Relaxed point defects in SrIrO3 (C2/c)

Each is one defect in a periodic cell, named by the atoms that it adds and removes. Nearby atoms may have rearranged, and its site needn't be the most stable one. Unless it was free, the lattice is the bulk crystal's, which may come from another functional.

One O vacancy (Ir18O53Sr18), relaxed in PBEsol:
89
Lattice="8.2647 -4.7866 -0.0082 8.2647 4.7866 -0.0082 -0.841 0 14.1657" pbc="T T T"
Ir 11.037 -0.012 0.014
Ir 8.295 4.766 0.026
O 12.604 -1.111 0.592
O 1.737 -0.853 0.622
O 7.275 -0.803 0.57
O 8.539 -3.436 1.448
O 4.552 -1.01 1.406
O 9.974 -0.949 1.421
O 5.774 1.331 1.405
O 11.398 1.369 1.411
Sr 8.259 1.47 1.442
Sr 2.768 1.562 1.369
O 7.273 3.727 1.386
Sr 5.546 -3.263 1.463
Ir 2.768 -1.594 2.171
Ir 8.271 -1.643 2.238
Ir 5.505 3.157 2.159
O 12.283 -2.285 3.332
O 9.567 2.497 3.333
O 6.793 -2.304 3.358
O 8.097 -0.087 3.514
O 13.592 -0.098 3.531
Sr 10.892 0.064 3.52
Sr 8.057 4.649 3.547
O 2.514 -0.062 3.561
Sr 5.292 -0.008 3.575
O 6.583 2.476 3.742
O 3.841 -2.257 3.762
Ir 8.063 -1.683 4.756
Ir 13.38 -1.613 4.909
Ir 10.62 3.172 4.93
O 7.746 -3.443 5.624
Sr 5.223 -3.182 5.649
Sr 7.87 1.408 5.606
O 11.621 -1.001 5.651
O 10.336 1.331 5.651
O 4.764 1.366 5.684
Sr 2.349 1.523 5.655
O 8.841 3.668 5.719
O 6.173 -0.919 5.761
O 9.019 -0.949 6.347
O 14.394 -0.794 6.437
O 3.506 -1.065 6.495
Ir 5.086 -0.001 7.092
Ir 10.644 -0.018 7.059
Ir 7.865 4.76 7.054
O 1.323 0.787 7.699
O 12.298 0.909 7.664
O 6.655 1.076 7.686
O 6.882 -3.748 8.426
O 9.577 0.956 8.45
Sr 7.881 -1.518 8.478
O 10.904 -1.39 8.467
O 5.449 -1.348 8.5
O 4.013 0.923 8.49
Sr 5.099 3.199 8.51
O 8.079 3.431 8.492
Sr 2.296 -1.554 8.555
Ir 5.103 -3.188 9.219
Ir 7.832 1.584 9.24
Ir 2.315 1.595 9.268
O 9.122 -2.492 10.436
O 6.373 2.245 10.429
O 11.91 2.267 10.409
Sr 7.649 -4.772 10.615
Sr 4.887 -0.015 10.628
Sr 10.406 -0.019 10.613
O 2.123 0.08 10.646
O 7.648 0.072 10.62
O 13.171 0.066 10.583
O 6.166 -2.532 10.798
O 8.93 2.246 10.812
O 3.388 2.291 10.838
Ir 10.193 -3.181 12.011
Ir 7.466 1.589 12.006
Ir 12.989 1.566 11.981
Sr 7.432 -1.543 12.655
Sr 12.993 -1.525 12.691
Sr 10.229 3.191 12.724
O 7.195 3.438 12.749
O 8.431 -3.785 12.788
O 4.452 -1.411 12.77
O 9.846 -1.366 12.77
O 11.252 0.9 12.769
O 5.704 1.001 12.77
O 2.987 0.786 13.513
O 14.005 0.814 13.563
O 8.656 1.104 13.559
Ir 4.699 -0.02 14.153
